Relaxed structures from a DFT study of an adlayer of Me-amd on Al-terminated RuAl(100)

They can include metastable forms and reference structures, such as a clean host or a free molecule. Learned potentials proposed many of the starting structures, and made any amorphous part.

A slab (Al72C32H72N16Ru54), relaxed in rev-vdW-DF2 with the first 72 atoms held:
246
Lattice="12.6974 0 0 0 12.6974 0 0 0 30" pbc="T T F"
Al 0 0 6
Al 4.233 0 6
Al 8.465 0 6
Al 2.116 2.116 6
Al 6.349 2.116 6
Al 10.581 2.116 6
Al 0 4.233 6
Al 4.233 4.233 6
Al 8.465 4.233 6
Al 2.116 6.349 6
Al 6.349 6.349 6
Al 10.581 6.349 6
Al 0 8.465 6
Al 4.233 8.465 6
Al 8.465 8.465 6
Al 2.116 10.581 6
Al 6.349 10.581 6
Al 10.581 10.581 6
Ru 2.116 0 7.496
Ru 6.349 0 7.496
Ru 10.581 0 7.496
Ru 0 2.116 7.496
Ru 4.233 2.116 7.496
Ru 8.465 2.116 7.496
Ru 2.116 4.233 7.496
Ru 6.349 4.233 7.496
Ru 10.581 4.233 7.496
Ru 0 6.349 7.496
Ru 4.233 6.349 7.496
Ru 8.465 6.349 7.496
Ru 2.116 8.465 7.496
Ru 6.349 8.465 7.496
Ru 10.581 8.465 7.496
Ru 0 10.581 7.496
Ru 4.233 10.581 7.496
Ru 8.465 10.581 7.496
Al 0 0 8.993
Al 4.233 0 8.993
Al 8.465 0 8.993
Al 2.116 2.116 8.993
Al 6.349 2.116 8.993
Al 10.581 2.116 8.993
Al 0 4.233 8.993
Al 4.233 4.233 8.993
Al 8.465 4.233 8.993
Al 2.116 6.349 8.993
Al 6.349 6.349 8.993
Al 10.581 6.349 8.993
Al 0 8.465 8.993
Al 4.233 8.465 8.993
Al 8.465 8.465 8.993
Al 2.116 10.581 8.993
Al 6.349 10.581 8.993
Al 10.581 10.581 8.993
Ru 2.116 0 10.489
Ru 6.349 0 10.489
Ru 10.581 0 10.489
Ru 0 2.116 10.489
Ru 4.233 2.116 10.489
Ru 8.465 2.116 10.489
Ru 2.116 4.233 10.489
Ru 6.349 4.233 10.489
Ru 10.581 4.233 10.489
Ru 0 6.349 10.489
Ru 4.233 6.349 10.489
Ru 8.465 6.349 10.489
Ru 2.116 8.465 10.489
Ru 6.349 8.465 10.489
Ru 10.581 8.465 10.489
Ru 0 10.581 10.489
Ru 4.233 10.581 10.489
Ru 8.465 10.581 10.489
Al 0.011 0.003 11.901
Al 2.129 2.13 11.928
Al 10.56 2.132 11.942
Al 12.671 8.441 11.938
Al 2.163 10.582 11.947
Al 4.271 0.019 11.987
Al 6.353 2.106 11.972
Al 0.002 4.247 11.954
Al 8.452 4.249 12.016
Al 4.266 4.271 11.997
Al 10.543 6.336 11.99
Al 2.127 6.351 11.954
Al 6.381 6.355 12.027
Al 8.428 8.426 12.033
Al 4.251 8.501 12.006
Al 10.557 10.539 11.961
Al 6.338 10.556 11.998
Al 8.43 12.686 11.972
Ru 2.15 0.003 13.45
Ru 10.581 0.004 13.424
Ru 12.679 2.124 13.431
Ru 0.014 10.564 13.392
Ru 8.487 2.044 13.522
Ru 4.238 2.155 13.511
Ru 10.55 4.218 13.49
Ru 2.153 4.258 13.494
Ru 12.661 6.343 13.492
Ru 2.119 8.487 13.464
Ru 8.445 10.576 13.479
Ru 6.385 4.253 13.555
Ru 4.247 6.417 13.573
Ru 6.303 8.444 13.633
Ru 10.525 8.379 13.575
Ru 4.269 10.657 13.586
Ru 6.347 12.64 13.623
Ru 8.501 6.344 13.758
Al 0.005 12.685 14.611
Al 2.092 2.118 14.666
Al 6.366 2.122 14.709
Al 2.088 6.383 14.739
Al 12.696 8.466 14.718
Al 12.682 4.209 14.775
Al 2.1 10.61 14.793
Al 10.614 10.575 14.757
Al 10.604 2.111 14.861
Al 8.526 4.07 15.041
Al 4.264 4.286 14.973
Al 6.315 6.307 14.994
Al 8.44 8.615 15.041
Al 6.363 10.534 15.003
Al 8.63 12.561 14.992
Al 4.091 0.143 15.075
Al 10.671 6.16 15.107
Al 4.078 8.621 15.074
H 6.242 0.471 16.59
N 10.905 10.643 16.636
H 0.173 11.731 16.572
H 12.592 1.491 16.675
H 5.682 2.178 16.664
H 1.462 2.573 16.724
N 0.077 4.155 16.671
H 0.161 9.819 16.671
N 2.022 10.758 16.677
N 10.646 2.182 16.798
H 11.565 8.645 16.818
H 2.116 4.214 16.923
H 1.009 6.093 16.876
N 6.062 6.108 16.91
H 2.384 7.194 16.927
N 6.446 10.376 16.941
N 9.22 12.205 16.918
N 8.704 3.43 16.976
N 4.427 4.476 16.966
N 11 5.581 17.04
H 7.786 7.148 17.034
N 3.5 9.008 17.025
N 8.424 9.185 16.986
H 1.537 0.072 17.114
C 5.591 1.161 17.148
C 11.868 9.661 17.111
H 4.594 11.283 17.113
N 4.226 0.732 17.159
C 1.272 3.568 17.176
H 6.73 3.944 17.207
C 1.106 11.766 17.169
H 3.451 2.689 17.308
H 10.035 7.94 17.26
H 8.066 1.155 17.426
C 11.781 1.527 17.412
C 10.184 11.423 17.439
C 12.002 4.834 17.507
H 4.485 7.295 17.52
C 2.67 9.947 17.515
C 9.716 2.751 17.552
C 5.2 5.365 17.589
H 9.095 6.131 17.573
C 1.628 6.688 17.572
C 7.455 9.831 17.62
H 11.555 0.493 17.689
C 6.965 6.89 17.695
C 5.422 10.986 17.749
C 7.573 3.683 17.843
C 8.382 0.205 17.866
C 3.917 3.478 17.885
C 9.374 8.552 17.87
H 6.512 7.823 18.039
C 4.071 8.148 18.039
H 6.024 1.323 18.139
C 10.014 5.854 18.072
H 7.479 12.325 18.082
H 1.257 3.352 18.247
H 2.204 5.968 18.191
N 0.819 7.647 18.223
H 12.027 9.581 18.197
H 0.778 11.597 18.204
H 12.177 2.052 18.289
H 5.797 11.878 18.251
C 3.66 0.784 18.428
H 7.276 2.801 18.432
H 10.003 9.234 18.444
H 4.737 3.03 18.467
H 5.044 10.334 18.54
N 2.404 1.072 18.579
H 3.197 3.871 18.617
H 7.754 4.496 18.566
H 7.362 6.351 18.565
H 8.875 7.911 18.602
H 4.872 8.628 18.622
H 9.786 4.971 18.666
H 8.873 0.409 18.819
H 10.339 6.643 18.762
H 3.325 7.789 18.757
C 10.46 11.44 18.941
C 12.292 4.767 18.997
C 2.514 10.204 18.992
C 9.756 2.599 19.068
C 5.135 5.471 19.102
C 7.415 9.911 19.142
H 0.649 4.991 19.17
H 11.249 10.735 19.228
H 2.699 11.268 19.179
H 1.486 9.971 19.329
H 10.774 12.438 19.277
H 10.471 1.835 19.385
H 12.113 3.765 19.412
H 4.101 5.362 19.449
H 8.777 2.329 19.474
H 5.508 6.432 19.465
C 0.682 7.757 19.542
H 6.594 9.289 19.535
H 7.207 10.932 19.485
H 9.565 11.192 19.522
H 5.551 0.412 19.61
H 10.035 3.535 19.567
H 5.721 4.674 19.588
H 11.718 5.497 19.571
H 3.201 9.623 19.613
H 8.332 9.569 19.62
C 4.484 0.624 19.716
H 0.707 1.197 19.785
C 1.799 1.085 19.89
N 12.51 8.656 20.017
H 2.2 6.24 20.07
H 4.384 1.531 20.335
H 4.055 12.497 20.309
H 1.967 0.17 20.492
H 2.152 1.936 20.51
C 1.53 6.97 20.541
H 2.153 7.665 21.129
H 0.897 6.432 21.265
C 12.411 8.846 21.446
H 11.644 9.611 21.654
H 0.652 9.205 21.928
H 12.106 7.936 22.01

A slab (Al72C32H72N16Ru54), relaxed in rev-vdW-DF2 with the first 72 atoms held:
246
Lattice="12.6974 0 0 0 12.6974 0 0 0 30" pbc="T T F"
Al 0 0 6
Al 4.233 0 6
Al 8.465 0 6
Al 2.116 2.116 6
Al 6.349 2.116 6
Al 10.581 2.116 6
Al 0 4.233 6
Al 4.233 4.233 6
Al 8.465 4.233 6
Al 2.116 6.349 6
Al 6.349 6.349 6
Al 10.581 6.349 6
Al 0 8.465 6
Al 4.233 8.465 6
Al 8.465 8.465 6
Al 2.116 10.581 6
Al 6.349 10.581 6
Al 10.581 10.581 6
Ru 2.116 0 7.496
Ru 6.349 0 7.496
Ru 10.581 0 7.496
Ru 0 2.116 7.496
Ru 4.233 2.116 7.496
Ru 8.465 2.116 7.496
Ru 2.116 4.233 7.496
Ru 6.349 4.233 7.496
Ru 10.581 4.233 7.496
Ru 0 6.349 7.496
Ru 4.233 6.349 7.496
Ru 8.465 6.349 7.496
Ru 2.116 8.465 7.496
Ru 6.349 8.465 7.496
Ru 10.581 8.465 7.496
Ru 0 10.581 7.496
Ru 4.233 10.581 7.496
Ru 8.465 10.581 7.496
Al 0 0 8.993
Al 4.233 0 8.993
Al 8.465 0 8.993
Al 2.116 2.116 8.993
Al 6.349 2.116 8.993
Al 10.581 2.116 8.993
Al 0 4.233 8.993
Al 4.233 4.233 8.993
Al 8.465 4.233 8.993
Al 2.116 6.349 8.993
Al 6.349 6.349 8.993
Al 10.581 6.349 8.993
Al 0 8.465 8.993
Al 4.233 8.465 8.993
Al 8.465 8.465 8.993
Al 2.116 10.581 8.993
Al 6.349 10.581 8.993
Al 10.581 10.581 8.993
Ru 2.116 0 10.489
Ru 6.349 0 10.489
Ru 10.581 0 10.489
Ru 0 2.116 10.489
Ru 4.233 2.116 10.489
Ru 8.465 2.116 10.489
Ru 2.116 4.233 10.489
Ru 6.349 4.233 10.489
Ru 10.581 4.233 10.489
Ru 0 6.349 10.489
Ru 4.233 6.349 10.489
Ru 8.465 6.349 10.489
Ru 2.116 8.465 10.489
Ru 6.349 8.465 10.489
Ru 10.581 8.465 10.489
Ru 0 10.581 10.489
Ru 4.233 10.581 10.489
Ru 8.465 10.581 10.489
Al 6.378 2.075 11.947
Al 4.216 4.247 11.918
Al 2.113 6.34 11.946
Al 12.667 8.424 11.947
Al 2.133 10.596 11.918
Al 4.236 12.689 11.946
Al 8.456 0.011 12.008
Al 12.68 0.03 11.98
Al 10.588 2.08 12.009
Al 2.11 2.151 11.972
Al 0 4.222 11.99
Al 8.524 4.229 11.972
Al 6.366 6.379 11.98
Al 10.59 6.36 12.008
Al 8.458 8.429 12.009
Al 4.238 8.499 11.972
Al 6.349 10.571 11.99
Al 10.522 10.578 11.972
Ru 4.293 2.101 13.438
Ru 6.429 4.215 13.377
Ru 2.055 8.45 13.437
Ru 12.616 10.564 13.377
Ru 2.151 0.058 13.494
Ru 10.627 4.225 13.471
Ru 2.053 4.29 13.524
Ru 4.198 6.407 13.495
Ru 4.295 10.638 13.523
Ru 8.419 10.574 13.471
Ru 6.269 0.022 13.607
Ru 0.045 2.067 13.61
Ru 8.417 2.108 13.578
Ru 8.477 6.294 13.635
Ru 0.079 6.371 13.607
Ru 6.304 8.416 13.61
Ru 10.629 8.457 13.578
Ru 10.569 12.642 13.635
Al 4.258 4.253 14.545
Al 2.09 10.601 14.545
Al 2.243 2.166 14.84
Al 10.546 2.162 14.804
Al 4.105 8.515 14.839
Al 8.5 8.511 14.804
Al 6.272 6.12 14.894
Al 10.702 6.24 14.897
Al 0.076 12.468 14.894
Al 8.344 12.589 14.898
Al 4.194 0.106 15.036
Al 6.317 2.313 14.973
Al 8.622 4.184 15.045
Al 12.675 4.169 15.026
Al 2.154 6.455 15.036
Al 0.031 8.661 14.973
Al 6.37 10.518 15.026
Al 10.424 10.532 15.045
H 3.838 4.387 16.544
H 2.51 10.737 16.544
H 11.326 0.414 16.601
H 2.086 4.407 16.628
H 7.717 6.764 16.601
H 4.262 10.756 16.629
H 12.539 1.653 16.728
N 10.63 2.349 16.712
N 2.905 2.494 16.661
H 6.505 8.003 16.729
N 8.415 8.698 16.713
N 3.442 8.844 16.66
N 5.793 5.359 16.784
N 11.101 5.938 16.828
N 0.554 11.707 16.784
N 7.943 12.288 16.829
H 1.491 0.83 16.888
H 8.541 1.531 16.913
N 6.172 3.028 16.9
H 4.855 7.179 16.887
H 10.502 7.879 16.913
N 0.175 9.376 16.899
C 2.964 3.878 16.996
C 3.383 10.227 16.996
H 9.799 0.31 17.119
C 11.562 1.361 17.114
N 9.009 3.931 17.117
N 12.593 4.226 17.125
H 9.245 6.657 17.116
C 7.483 7.711 17.114
N 10.036 10.28 17.118
N 6.451 10.575 17.126
N 3.999 0.535 17.193
N 2.348 6.885 17.192
H 6.453 1.025 17.328
H 12.59 7.373 17.326
C 8.789 0.582 17.39
C 10.254 6.929 17.388
C 5.883 4.199 17.463
C 0.464 10.547 17.462
C 1.218 0.025 17.566
C 3.434 1.674 17.571
C 9.903 3.038 17.569
C 11.795 5.175 17.637
C 5.129 6.374 17.566
C 2.913 8.024 17.57
C 9.142 9.388 17.569
C 7.25 11.524 17.638
H 1.059 2.578 17.664
H 5.287 8.927 17.665
H 7.745 5.441 17.817
H 11.301 11.789 17.817
C 6.388 1.973 17.86
C 12.656 8.321 17.859
H 1.256 5.353 17.987
H 4.224 5.98 18.017
H 5.091 11.702 17.989
H 2.123 12.328 18.017
C 0.459 3.345 18.137
H 3.093 4.03 18.064
C 5.888 9.694 18.138
H 3.254 10.38 18.064
H 11.614 1.162 18.187
C 8.428 4.698 18.205
H 7.431 7.511 18.187
C 10.616 11.047 18.205
C 1.925 6.11 18.34
C 4.421 12.459 18.342
H 0.612 0.445 18.385
H 7.308 2.144 18.434
H 5.734 6.795 18.385
H 11.734 8.492 18.432
H 8.737 0.691 18.474
H 10.304 7.037 18.473
H 5.575 1.896 18.576
H 0.77 8.243 18.575
H 12.394 2.864 18.76
H 1.122 3.872 18.842
H 9.181 5.228 18.804
H 6.65 9.213 18.761
H 5.225 10.221 18.843
H 9.864 11.578 18.803
H 7.881 4.065 18.911
H 2.759 5.644 18.898
H 11.163 10.414 18.912
H 3.588 11.992 18.9
C 5.62 4.28 18.979
C 0.726 10.628 18.979
H 4.949 0.36 19.09
C 3.205 1.936 19.064
C 9.967 2.75 19.068
C 11.762 5.467 19.143
H 1.397 6.709 19.088
C 3.14 8.285 19.064
C 9.078 9.1 19.069
C 7.283 11.815 19.145
H 2.588 2.815 19.246
H 4.546 4.305 19.202
H 3.756 9.165 19.246
H 1.801 10.652 19.202
H 6.932 0.138 19.334
H 10.538 1.849 19.303
H 12.11 6.489 19.332
H 8.504 8.201 19.305
H 6.044 5.2 19.397
H 0.303 11.548 19.397
H 2.664 1.073 19.483
H 8.955 2.592 19.463
H 6.048 3.451 19.543
H 3.682 7.422 19.482
H 10.09 8.938 19.463
H 0.298 9.798 19.542
H 10.754 5.414 19.565
H 8.291 11.765 19.566
H 4.113 2.044 19.671
H 10.391 3.571 19.651
H 12.394 4.796 19.727
H 2.232 8.393 19.67
H 8.657 9.922 19.652
H 6.653 11.142 19.728

A slab (Al72Ru54), relaxed in rev-vdW-DF2 with the first 72 atoms held:
126
Lattice="12.6974 0 0 0 12.6974 0 0 0 30" pbc="T T F"
Al 0 0 6
Al 4.233 0 6
Al 8.465 0 6
Al 2.116 2.116 6
Al 6.349 2.116 6
Al 10.581 2.116 6
Al 0 4.233 6
Al 4.233 4.233 6
Al 8.465 4.233 6
Al 2.116 6.349 6
Al 6.349 6.349 6
Al 10.581 6.349 6
Al 0 8.465 6
Al 4.233 8.465 6
Al 8.465 8.465 6
Al 2.116 10.581 6
Al 6.349 10.581 6
Al 10.581 10.581 6
Ru 2.116 0 7.496
Ru 6.349 0 7.496
Ru 10.581 0 7.496
Ru 0 2.116 7.496
Ru 4.233 2.116 7.496
Ru 8.465 2.116 7.496
Ru 2.116 4.233 7.496
Ru 6.349 4.233 7.496
Ru 10.581 4.233 7.496
Ru 0 6.349 7.496
Ru 4.233 6.349 7.496
Ru 8.465 6.349 7.496
Ru 2.116 8.465 7.496
Ru 6.349 8.465 7.496
Ru 10.581 8.465 7.496
Ru 0 10.581 7.496
Ru 4.233 10.581 7.496
Ru 8.465 10.581 7.496
Al 0 0 8.993
Al 4.233 0 8.993
Al 8.465 0 8.993
Al 2.116 2.116 8.993
Al 6.349 2.116 8.993
Al 10.581 2.116 8.993
Al 0 4.233 8.993
Al 4.233 4.233 8.993
Al 8.465 4.233 8.993
Al 2.116 6.349 8.993
Al 6.349 6.349 8.993
Al 10.581 6.349 8.993
Al 0 8.465 8.993
Al 4.233 8.465 8.993
Al 8.465 8.465 8.993
Al 2.116 10.581 8.993
Al 6.349 10.581 8.993
Al 10.581 10.581 8.993
Ru 2.116 0 10.489
Ru 6.349 0 10.489
Ru 10.581 0 10.489
Ru 0 2.116 10.489
Ru 4.233 2.116 10.489
Ru 8.465 2.116 10.489
Ru 2.116 4.233 10.489
Ru 6.349 4.233 10.489
Ru 10.581 4.233 10.489
Ru 0 6.349 10.489
Ru 4.233 6.349 10.489
Ru 8.465 6.349 10.489
Ru 2.116 8.465 10.489
Ru 6.349 8.465 10.489
Ru 10.581 8.465 10.489
Ru 0 10.581 10.489
Ru 4.233 10.581 10.489
Ru 8.465 10.581 10.489
Al 0 0 11.954
Al 4.232 0 11.954
Al 8.465 0 11.954
Al 2.116 2.116 11.954
Al 6.349 2.116 11.955
Al 10.581 2.116 11.955
Al 0 4.232 11.954
Al 4.233 4.232 11.954
Al 8.465 4.233 11.954
Al 2.116 6.349 11.954
Al 6.349 6.349 11.954
Al 10.581 6.349 11.954
Al 0 8.465 11.954
Al 4.232 8.465 11.954
Al 8.465 8.465 11.954
Al 2.116 10.581 11.954
Al 6.349 10.581 11.954
Al 10.581 10.581 11.954
Ru 2.116 0 13.533
Ru 6.349 0 13.532
Ru 10.581 0 13.531
Ru 0 2.117 13.533
Ru 4.232 2.116 13.532
Ru 8.465 2.116 13.532
Ru 2.116 4.233 13.531
Ru 6.349 4.232 13.532
Ru 10.581 4.232 13.533
Ru 0 6.349 13.531
Ru 4.233 6.349 13.532
Ru 8.465 6.349 13.533
Ru 2.116 8.465 13.532
Ru 6.349 8.465 13.532
Ru 10.581 8.465 13.532
Ru 0 10.581 13.532
Ru 4.233 10.581 13.532
Ru 8.465 10.581 13.532
Al 0 0 14.777
Al 4.233 0 14.777
Al 8.465 0 14.777
Al 2.116 2.117 14.778
Al 6.349 2.116 14.778
Al 10.582 2.116 14.777
Al 0 4.234 14.776
Al 4.233 4.233 14.777
Al 8.465 4.232 14.778
Al 2.116 6.349 14.777
Al 6.348 6.349 14.777
Al 10.582 6.349 14.777
Al 0 8.465 14.777
Al 4.233 8.465 14.777
Al 8.465 8.465 14.777
Al 2.116 10.581 14.777
Al 6.349 10.581 14.777
Al 10.581 10.581 14.777
